Relaxed structures: P-3m1 Ag2BaS2(0001) on Fm-3m PbSe(111)

2 cells of Ag2BaS2(0001) on 2 of PbSe(111), with [11-20] along [1-10]; the film is strained by −0.2% and −0.2% in the plane and +0.2% along its normal. The learned potential PET-MAD placed the film on the substrate, for up to three pairs of terminations. DFT then relaxed up to 6 Å on each side of the interface, with the rest of the substrate held and the rest of the film rigid, and the same atoms of each slab alone.

The interface (16 Ag, 8 Ba, 14 Pb, 16 S and 14 Se atoms), relaxed in r2SCAN+rVV10:
68
Lattice="-2.1726 3.763 0 -6.5178 -3.763 0 0 0 67.2" pbc="T T F"
Pb -4.45 2.447 7.412
Se -2.262 1.203 8.787
Se -4.281 -2.464 8.906
Pb -4.404 -0.027 10.586
Pb -2.183 3.751 10.724
Se -6.569 -1.284 12.412
Se -2.119 -1.221 12.48
Pb -4.345 -2.509 14.222
Pb -2.173 1.254 14.222
Se -4.345 0 15.996
Se 0 0 15.996
Pb -6.518 -1.254 17.77
Pb -2.173 -1.254 17.77
Se -4.345 -2.509 19.544
Se -2.173 1.254 19.544
Pb -4.345 0 21.318
Pb 0 0 21.318
Se -6.518 -1.254 23.091
Se -2.173 -1.254 23.091
Pb -4.345 -2.509 24.865
Pb -2.173 1.254 24.865
Se -4.357 -0.01 26.631
Se -2.173 3.76 26.641
Pb -6.521 -1.251 28.363
Pb -2.077 -1.194 28.483
Se -6.544 1.236 30.16
Se -2.152 1.265 30.181
Pb -4.326 0.027 31.708
Ag -7.681 0.503 32.414
Ag -1.826 1.35 32.865
S -4.105 2.573 33.732
S -6.341 -1.221 33.85
Ba -4.133 0.049 35.641
Ba -8.524 0.025 35.736
S -6.319 1.296 37.515
S -1.997 1.284 37.547
Ag -6.331 -1.219 38.4
Ag -4.159 2.544 38.4
Ag -6.331 1.29 40.185
Ag -1.986 1.29 40.185
S -6.331 -1.219 41.055
S -4.159 2.544 41.055
Ba -8.504 0.035 42.903
Ba -4.159 0.035 42.903
S -6.331 1.29 44.751
S -1.986 1.29 44.751
Ag -6.331 -1.219 45.621
Ag -4.159 2.544 45.621
Ag -6.331 1.29 47.406
Ag -1.986 1.29 47.406
S -6.331 -1.219 48.276
S -4.159 2.544 48.276
Ba -8.504 0.035 50.124
Ba -4.159 0.035 50.124
S -6.331 1.29 51.972
S -1.986 1.29 51.972
Ag -6.331 -1.219 52.842
Ag -4.159 2.544 52.842
Ag -6.331 1.29 54.627
Ag -1.986 1.29 54.627
S -6.331 -1.219 55.51
S -4.158 2.544 55.51
Ba -8.504 0.037 57.355
Ba -4.159 0.037 57.355
S -6.332 1.291 59.289
S -1.986 1.291 59.289
Ag -6.331 -1.219 59.76
Ag -4.158 2.544 59.76

The strained slab of P-3m1 Ag2BaS2(0001) alone (16 Ag, 8 Ba and 16 S atoms), relaxed in r2SCAN+rVV10:
40
Lattice="-2.1726 3.763 0 -6.5178 -3.763 0 0 0 40.32" pbc="T T F"
Ag -6.341 1.274 6.911
Ag -1.996 1.274 6.911
S -6.341 -1.234 7.387
S -4.169 2.529 7.387
Ba -8.514 0.021 9.319
Ba -4.169 0.021 9.319
S -6.341 1.274 11.166
S -1.996 1.274 11.166
Ag -6.343 -1.233 12.049
Ag -4.171 2.53 12.049
Ag -6.343 1.275 13.833
Ag -1.998 1.275 13.833
S -6.343 -1.233 14.704
S -4.171 2.53 14.704
Ba -8.516 0.021 16.552
Ba -4.171 0.021 16.552
S -6.343 1.275 18.399
S -1.998 1.275 18.399
Ag -6.343 -1.233 19.27
Ag -4.171 2.53 19.27
Ag -6.343 1.275 21.054
Ag -1.998 1.275 21.054
S -6.343 -1.233 21.925
S -4.171 2.53 21.925
Ba -8.516 0.021 23.772
Ba -4.171 0.021 23.772
S -6.343 1.275 25.62
S -1.998 1.275 25.62
Ag -6.343 -1.233 26.491
Ag -4.171 2.53 26.491
Ag -6.343 1.275 28.275
Ag -1.998 1.275 28.275
S -6.343 -1.233 29.159
S -4.17 2.53 29.159
Ba -8.516 0.023 31.003
Ba -4.171 0.023 31.003
S -6.344 1.277 32.937
S -1.998 1.277 32.937
Ag -6.343 -1.233 33.408
Ag -4.17 2.53 33.408
